Relaxed structures: Pd(111) on HfO2(110) (polar orthorhombic hafnia structure)

The metal film is strained to fit the substrate, and the learned potential PET-MAD placed it. DFT then relaxed the substrate's upper half and the film's two nearest planes, with the rest of the film rigid.

The substrate's slab alone (24 Hf and 48 O atoms), relaxed in r2SCAN+rVV10:
72
Lattice="-7.2482 0 0 0 -10.0897 0 0 0 29.2826" pbc="T T F"
O -2.454 -8.888 5.5
O -6.848 -6.695 5.515
O -2.454 -3.844 5.5
O -6.848 -1.65 5.515
O -2.361 -6.276 5.671
O -2.361 -1.231 5.671
Hf -4.039 -10.083 5.947
Hf -4.039 -5.038 5.947
O -5.944 -9.263 6.04
Hf -0.706 -5.118 5.973
O -5.944 -4.218 6.04
Hf -0.706 -0.073 5.973
O -4.441 -6.856 6.796
O -4.441 -1.812 6.796
Hf -2.484 -7.581 7.228
Hf -6.286 -7.548 7.247
Hf -6.286 -2.503 7.247
Hf -2.484 -2.536 7.228
O -0.796 -8.823 7.596
O -0.796 -3.778 7.596
O -3.631 -9.372 7.706
O -0.757 -6.28 7.702
O -3.631 -4.327 7.706
O -0.757 -1.235 7.702
O -5.897 -8.835 9.059
O -3.083 -6.873 9.101
O -5.897 -3.79 9.059
O -3.083 -1.828 9.101
O -5.811 -6.303 9.154
O -5.811 -1.258 9.154
Hf -0.362 -10.074 9.394
Hf -0.362 -5.029 9.394
Hf -4.152 -5.066 9.566
Hf -4.152 -0.022 9.566
O -2.184 -9.397 9.977
O -2.184 -4.352 9.977
O -0.677 -6.874 10.413
O -0.677 -1.83 10.413
Hf -5.964 -7.589 10.815
Hf -5.964 -2.544 10.815
Hf -2.507 -7.55 10.987
Hf -2.507 -2.505 10.987
O -4.307 -8.825 11.227
O -4.307 -3.78 11.227
O -7.035 -9.395 11.28
O -4.221 -6.312 11.321
O -7.035 -4.35 11.28
O -4.221 -1.267 11.321
O -2.113 -8.8 12.678
O -6.484 -6.848 12.676
O -2.113 -3.756 12.678
O -6.484 -1.803 12.676
O -2.074 -6.298 12.784
O -2.074 -1.254 12.784
Hf -3.831 -10.068 13.134
Hf -3.831 -5.023 13.134
Hf -0.384 -5.057 13.153
Hf -0.384 -0.012 13.153
O -5.676 -9.377 13.584
O -5.676 -4.332 13.584
O -4.173 -6.738 14.342
O -4.173 -1.693 14.342
Hf -6.078 -7.559 14.434
Hf -2.164 -7.639 14.407
Hf -2.164 -2.594 14.407
Hf -6.078 -2.514 14.434
O -0.508 -8.797 14.709
O -0.508 -3.752 14.709
O -3.27 -9.215 14.865
O -0.415 -6.364 14.882
O -3.27 -4.17 14.865
O -0.415 -1.319 14.882

The strained film alone (44 Pd atoms), relaxed in r2SCAN+rVV10:
44
Lattice="-7.2482 0 0 0 -10.0897 0 0 0 29.2826" pbc="T T F"
Pd -6.219 -10.045 17.149
Pd -3.583 -9.128 17.149
Pd -0.947 -8.211 17.149
Pd -5.56 -7.294 17.149
Pd -2.924 -6.376 17.149
Pd -0.288 -5.459 17.149
Pd -4.901 -4.542 17.149
Pd -2.265 -3.625 17.149
Pd -6.878 -2.707 17.149
Pd -4.242 -1.79 17.149
Pd -1.606 -0.873 17.149
Pd -0.582 -9.782 19.398
Pd -5.194 -8.864 19.398
Pd -2.558 -7.947 19.398
Pd -7.171 -7.03 19.398
Pd -4.535 -6.112 19.398
Pd -1.9 -5.195 19.398
Pd -6.512 -4.278 19.398
Pd -3.876 -3.361 19.398
Pd -1.241 -2.444 19.398
Pd -5.853 -1.526 19.398
Pd -3.217 -0.609 19.398
Pd -2.182 -9.509 21.614
Pd -6.795 -8.592 21.614
Pd -4.159 -7.675 21.614
Pd -1.523 -6.758 21.614
Pd -6.136 -5.84 21.614
Pd -3.5 -4.923 21.614
Pd -0.864 -4.006 21.614
Pd -5.477 -3.088 21.614
Pd -2.841 -2.171 21.614
Pd -0.205 -1.254 21.614
Pd -4.818 -0.337 21.614
Pd -3.72 -9.203 23.861
Pd -1.084 -8.286 23.861
Pd -5.696 -7.369 23.861
Pd -3.061 -6.452 23.861
Pd -0.425 -5.534 23.861
Pd -5.037 -4.617 23.861
Pd -2.402 -3.7 23.861
Pd -7.014 -2.783 23.861
Pd -4.379 -1.865 23.861
Pd -1.743 -0.948 23.861
Pd -6.355 -0.031 23.861
